Relaxed surfaces of Ni4B3 (Pnma)

Miller indices refer to the conventional cell with roughly a = 11.8 Å, b = 3.0 Å, c = 6.5 Å. A slab's termination, or an adsorbate's site, needn't be the most stable one. Unless it was free, the lattice is the bulk crystal's, which may come from another functional.

A (010) slab with C added as an adsorbate (36 B, 1 C and 48 Ni atoms), relaxed in RPBE with the first 42 atoms held:
85
Lattice="6.6308 0 0 0 12.0513 0 0 0 21.523" pbc="T T F"
Ni 6.044 3.67 5.639
Ni 3.902 9.696 5.639
B 6.165 0.279 5.81
Ni 1.623 0.69 5.8
B 6.577 5.583 5.754
B 3.781 6.304 5.81
Ni 1.692 6.716 5.8
B 3.37 11.608 5.754
Ni 4.453 1.352 5.872
Ni 3.186 4.289 5.882
Ni 5.493 7.378 5.872
Ni 0.129 10.315 5.882
B 1.229 2.904 5.986
B 2.087 8.929 5.986
B 4.594 3.143 7.064
B 5.352 9.169 7.064
Ni 6.529 1.8 7.208
Ni 5.026 5.343 7.211
Ni 3.417 7.825 7.208
Ni 4.92 11.369 7.211
B 3.151 0.497 7.253
Ni 2.562 2.429 7.307
Ni 1.105 4.561 7.282
B 2.88 5.726 7.251
B 0.164 6.523 7.253
Ni 0.753 8.455 7.307
Ni 2.21 10.587 7.282
B 0.436 11.752 7.251
B 6.216 0.289 8.74
B 3.731 6.315 8.74
Ni 1.66 0.623 8.766
Ni 4.438 1.453 8.757
B 1.195 2.93 8.792
Ni 5.82 3.596 8.751
Ni 3.264 4.26 8.785
B 6.489 5.547 8.757
Ni 1.656 6.648 8.766
Ni 5.509 7.479 8.757
B 2.12 8.955 8.792
Ni 4.126 9.622 8.751
Ni 0.051 10.286 8.785
B 3.457 11.573 8.757
Ni 6.589 1.759 10.233
B 4.502 3.111 10.232
Ni 1.115 4.549 10.224
B 5.415 9.091 10.248
B 3.183 0.477 10.266
Ni 2.515 2.433 10.28
Ni 4.954 5.422 10.284
B 2.9 5.727 10.281
B 0.114 6.496 10.264
Ni 3.386 7.795 10.256
Ni 0.786 8.455 10.265
Ni 2.204 10.592 10.27
Ni 4.976 11.42 10.259
B 0.421 11.759 10.276
Ni 4.433 1.462 11.738
Ni 5.868 3.592 11.685
Ni 1.621 6.639 11.697
Ni 4.09 9.629 11.744
B 6.211 0.31 11.766
Ni 1.723 0.685 11.808
Ni 3.203 4.238 11.843
B 6.451 5.538 11.777
B 3.739 6.329 11.843
Ni 0.142 10.275 11.82
B 3.499 11.56 11.776
B 1.277 2.868 11.941
Ni 5.504 7.496 11.85
B 2.045 8.99 11.872
B 4.545 3.13 13.025
B 5.49 9.19 13.024
Ni 6.509 1.751 13.136
Ni 1.064 4.563 13.122
Ni 4.942 5.335 13.224
Ni 3.28 7.84 13.159
Ni 2.21 10.74 13.184
Ni 5.045 11.378 13.221
B 0.489 11.809 13.223
B 3.295 0.46 13.27
B 2.825 5.772 13.348
Ni 2.734 2.352 13.389
B 0.118 6.425 13.366
Ni 0.717 8.431 13.359
C 1.593 6.561 13.817

A (010) slab with C added as an adsorbate (36 B, 1 C and 48 Ni atoms), relaxed in RPBE with the first 42 atoms held:
85
Lattice="6.6308 0 0 0 12.0513 0 0 0 21.523" pbc="T T F"
Ni 6.044 3.67 5.639
Ni 3.902 9.696 5.639
B 6.165 0.279 5.81
Ni 1.623 0.69 5.8
B 6.577 5.583 5.754
B 3.781 6.304 5.81
Ni 1.692 6.716 5.8
B 3.37 11.608 5.754
Ni 4.453 1.352 5.872
Ni 3.186 4.289 5.882
Ni 5.493 7.378 5.872
Ni 0.129 10.315 5.882
B 1.229 2.904 5.986
B 2.087 8.929 5.986
B 4.594 3.143 7.064
B 5.352 9.169 7.064
Ni 6.529 1.8 7.208
Ni 5.026 5.343 7.211
Ni 3.417 7.825 7.208
Ni 4.92 11.369 7.211
B 3.151 0.497 7.253
Ni 2.562 2.429 7.307
Ni 1.105 4.561 7.282
B 2.88 5.726 7.251
B 0.164 6.523 7.253
Ni 0.753 8.455 7.307
Ni 2.21 10.587 7.282
B 0.436 11.752 7.251
B 6.216 0.289 8.74
B 3.731 6.315 8.74
Ni 1.66 0.623 8.766
Ni 4.438 1.453 8.757
B 1.195 2.93 8.792
Ni 5.82 3.596 8.751
Ni 3.264 4.26 8.785
B 6.489 5.547 8.757
Ni 1.656 6.648 8.766
Ni 5.509 7.479 8.757
B 2.12 8.955 8.792
Ni 4.126 9.622 8.751
Ni 0.051 10.286 8.785
B 3.457 11.573 8.757
Ni 6.594 1.783 10.236
B 4.502 3.12 10.229
Ni 3.374 7.794 10.247
B 5.437 9.12 10.232
B 3.159 0.46 10.271
Ni 2.49 2.433 10.26
Ni 1.105 4.567 10.283
Ni 4.975 5.402 10.256
B 2.897 5.74 10.284
B 0.138 6.499 10.272
Ni 0.812 8.449 10.268
Ni 2.211 10.593 10.272
Ni 4.985 11.421 10.265
B 0.436 11.766 10.27
Ni 4.413 1.471 11.633
Ni 4.08 9.642 11.733
B 6.21 0.273 11.753
Ni 1.665 0.683 11.822
Ni 5.847 3.577 11.761
Ni 3.236 4.248 11.778
B 6.453 5.521 11.781
B 3.752 6.332 11.777
Ni 1.602 6.709 11.812
Ni 5.53 7.489 11.754
Ni 0.154 10.245 11.812
B 3.489 11.601 11.828
B 1.186 2.875 11.904
B 2.053 8.928 11.962
B 5.428 9.157 13.04
Ni 1.113 4.676 13.143
Ni 3.441 7.765 13.135
Ni 6.401 1.612 13.228
B 4.571 3.101 13.245
Ni 4.937 5.333 13.242
B 2.844 5.731 13.204
Ni 2.253 10.748 13.181
B 0.513 11.735 13.223
B 0.056 6.477 13.269
Ni 5.114 11.286 13.263
B 3.402 0.524 13.38
Ni 2.507 2.494 13.357
Ni 0.613 8.386 13.386
C 4.343 1.669 13.729

A (010) slab with O added as an adsorbate (36 B, 48 Ni and 1 O atoms), relaxed in RPBE with the first 42 atoms held:
85
Lattice="6.6308 0 0 0 12.0513 0 0 0 21.523" pbc="T T F"
Ni 6.044 3.67 5.639
Ni 3.902 9.696 5.639
B 6.165 0.279 5.81
Ni 1.623 0.69 5.8
B 6.577 5.583 5.754
B 3.781 6.304 5.81
Ni 1.692 6.716 5.8
B 3.37 11.608 5.754
Ni 4.453 1.352 5.872
Ni 3.186 4.289 5.882
Ni 5.493 7.378 5.872
Ni 0.129 10.315 5.882
B 1.229 2.904 5.986
B 2.087 8.929 5.986
B 4.594 3.143 7.064
B 5.352 9.169 7.064
Ni 6.529 1.8 7.208
Ni 5.026 5.343 7.211
Ni 3.417 7.825 7.208
Ni 4.92 11.369 7.211
B 3.151 0.497 7.253
Ni 2.562 2.429 7.307
Ni 1.105 4.561 7.282
B 2.88 5.726 7.251
B 0.164 6.523 7.253
Ni 0.753 8.455 7.307
Ni 2.21 10.587 7.282
B 0.436 11.752 7.251
B 6.216 0.289 8.74
B 3.731 6.315 8.74
Ni 1.66 0.623 8.766
Ni 4.438 1.453 8.757
B 1.195 2.93 8.792
Ni 5.82 3.596 8.751
Ni 3.264 4.26 8.785
B 6.489 5.547 8.757
Ni 1.656 6.648 8.766
Ni 5.509 7.479 8.757
B 2.12 8.955 8.792
Ni 4.126 9.622 8.751
Ni 0.051 10.286 8.785
B 3.457 11.573 8.757
Ni 6.58 1.759 10.247
B 4.492 3.096 10.217
Ni 4.973 5.409 10.245
Ni 3.361 7.783 10.234
B 5.456 9.138 10.231
B 3.163 0.47 10.27
Ni 2.491 2.418 10.285
Ni 1.125 4.572 10.257
B 2.9 5.733 10.278
B 0.14 6.511 10.263
Ni 0.806 8.468 10.288
Ni 2.193 10.596 10.26
Ni 4.98 11.437 10.26
B 0.419 11.768 10.294
Ni 4.411 1.462 11.742
Ni 5.863 3.607 11.676
Ni 5.526 7.478 11.743
Ni 4.092 9.605 11.683
B 6.193 0.33 11.805
Ni 1.665 0.654 11.849
Ni 3.229 4.231 11.795
B 6.464 5.526 11.759
B 3.76 6.32 11.769
Ni 1.61 6.693 11.801
B 3.474 11.541 11.756
B 1.263 2.881 11.948
B 2.052 8.895 11.944
Ni 0.124 10.331 11.861
B 4.577 3.1 13.044
B 5.434 9.182 13.002
Ni 1.131 4.67 13.139
Ni 3.432 7.759 13.134
Ni 2.261 10.628 13.135
B 3.203 0.468 13.249
Ni 6.483 1.874 13.16
Ni 4.944 5.321 13.225
B 2.857 5.737 13.205
Ni 4.899 11.376 13.2
B 0.055 6.468 13.255
Ni 0.601 8.379 13.349
Ni 2.713 2.388 13.361
B 0.529 11.682 13.492
O 6.503 0.121 14.524

A (010) slab with O added as an adsorbate (36 B, 48 Ni and 1 O atoms), relaxed in RPBE with the first 42 atoms held:
85
Lattice="6.6308 0 0 0 12.0513 0 0 0 21.523" pbc="T T F"
Ni 6.044 3.67 5.639
Ni 3.902 9.696 5.639
B 6.165 0.279 5.81
Ni 1.623 0.69 5.8
B 6.577 5.583 5.754
B 3.781 6.304 5.81
Ni 1.692 6.716 5.8
B 3.37 11.608 5.754
Ni 4.453 1.352 5.872
Ni 3.186 4.289 5.882
Ni 5.493 7.378 5.872
Ni 0.129 10.315 5.882
B 1.229 2.904 5.986
B 2.087 8.929 5.986
B 4.594 3.143 7.064
B 5.352 9.169 7.064
Ni 6.529 1.8 7.208
Ni 5.026 5.343 7.211
Ni 3.417 7.825 7.208
Ni 4.92 11.369 7.211
B 3.151 0.497 7.253
Ni 2.562 2.429 7.307
Ni 1.105 4.561 7.282
B 2.88 5.726 7.251
B 0.164 6.523 7.253
Ni 0.753 8.455 7.307
Ni 2.21 10.587 7.282
B 0.436 11.752 7.251
B 6.216 0.289 8.74
B 3.731 6.315 8.74
Ni 1.66 0.623 8.766
Ni 4.438 1.453 8.757
B 1.195 2.93 8.792
Ni 5.82 3.596 8.751
Ni 3.264 4.26 8.785
B 6.489 5.547 8.757
Ni 1.656 6.648 8.766
Ni 5.509 7.479 8.757
B 2.12 8.955 8.792
Ni 4.126 9.622 8.751
Ni 0.051 10.286 8.785
B 3.457 11.573 8.757
Ni 3.364 7.775 10.228
B 5.453 9.135 10.212
Ni 2.195 10.603 10.248
Ni 4.982 11.437 10.249
B 3.198 0.494 10.254
Ni 6.581 1.793 10.26
Ni 2.518 2.435 10.268
B 4.527 3.101 10.277
Ni 1.091 4.55 10.306
Ni 4.986 5.388 10.268
B 2.898 5.716 10.289
B 0.145 6.496 10.268
Ni 0.818 8.454 10.256
B 0.416 11.776 10.28
Ni 5.533 7.532 11.704
Ni 4.069 9.627 11.674
B 3.494 11.553 11.747
B 6.189 0.298 11.789
Ni 1.729 0.654 11.76
Ni 4.431 1.452 11.783
Ni 3.224 4.24 11.791
B 6.448 5.536 11.787
B 3.763 6.339 11.766
Ni 1.6 6.726 11.816
Ni 0.094 10.249 11.788
B 1.284 2.902 11.942
Ni 5.785 3.602 11.852
B 2.033 8.91 11.93
B 5.373 9.158 13.031
Ni 6.623 1.714 13.128
Ni 1.136 4.69 13.127
Ni 3.435 7.803 13.125
Ni 2.195 10.674 13.132
B 3.203 0.441 13.235
Ni 4.952 5.515 13.242
B 2.854 5.759 13.196
Ni 4.988 11.348 13.204
B 0.495 11.746 13.197
B 0.074 6.527 13.257
Ni 2.602 2.315 13.418
Ni 0.586 8.425 13.382
B 4.846 2.894 13.491
O 4.143 2.936 14.578

A (010) slab (36 B and 48 Ni atoms), relaxed in RPBE with the first 42 atoms held:
84
Lattice="6.6308 0 0 0 12.0513 0 0 0 21.523" pbc="T T F"
Ni 6.044 3.67 5.639
Ni 3.902 9.696 5.639
B 6.165 0.279 5.81
Ni 1.623 0.69 5.8
B 6.577 5.583 5.754
B 3.781 6.304 5.81
Ni 1.692 6.716 5.8
B 3.37 11.608 5.754
Ni 4.453 1.352 5.872
Ni 3.186 4.289 5.882
Ni 5.493 7.378 5.872
Ni 0.129 10.315 5.882
B 1.229 2.904 5.986
B 2.087 8.929 5.986
B 4.594 3.143 7.064
B 5.352 9.169 7.064
Ni 6.529 1.8 7.208
Ni 5.026 5.343 7.211
Ni 3.417 7.825 7.208
Ni 4.92 11.369 7.211
B 3.151 0.497 7.253
Ni 2.562 2.429 7.307
Ni 1.105 4.561 7.282
B 2.88 5.726 7.251
B 0.164 6.523 7.253
Ni 0.753 8.455 7.307
Ni 2.21 10.587 7.282
B 0.436 11.752 7.251
B 6.216 0.289 8.74
B 3.731 6.315 8.74
Ni 1.66 0.623 8.766
Ni 4.438 1.453 8.757
B 1.195 2.93 8.792
Ni 5.82 3.596 8.751
Ni 3.264 4.26 8.785
B 6.489 5.547 8.757
Ni 1.656 6.648 8.766
Ni 5.509 7.479 8.757
B 2.12 8.955 8.792
Ni 4.126 9.622 8.751
Ni 0.051 10.286 8.785
B 3.457 11.573 8.757
Ni 6.58 1.766 10.238
B 4.51 3.098 10.233
Ni 3.365 7.79 10.236
B 5.438 9.126 10.231
B 3.173 0.478 10.266
Ni 2.505 2.429 10.272
Ni 1.122 4.574 10.268
Ni 4.975 5.402 10.256
B 2.899 5.735 10.285
B 0.142 6.504 10.267
Ni 0.812 8.455 10.272
Ni 2.192 10.6 10.267
Ni 4.97 11.427 10.255
B 0.415 11.763 10.285
Ni 4.421 1.465 11.737
Ni 5.878 3.597 11.718
Ni 5.525 7.493 11.735
Ni 4.065 9.622 11.715
B 6.192 0.299 11.774
Ni 1.711 0.684 11.814
Ni 3.218 4.223 11.815
B 6.465 5.531 11.773
B 3.752 6.326 11.773
Ni 1.604 6.711 11.817
Ni 0.096 10.248 11.814
B 3.479 11.557 11.772
B 1.278 2.881 11.961
B 2.036 8.907 11.961
B 4.548 3.115 13.04
B 5.394 9.142 13.04
Ni 6.5 1.737 13.141
Ni 1.138 4.674 13.15
Ni 3.45 7.763 13.142
Ni 4.94 5.334 13.226
B 2.853 5.745 13.212
Ni 2.175 10.699 13.15
Ni 5.006 11.357 13.227
B 0.463 11.77 13.211
B 3.262 0.444 13.271
B 0.051 6.472 13.271
Ni 2.729 2.356 13.387
Ni 0.584 8.384 13.387
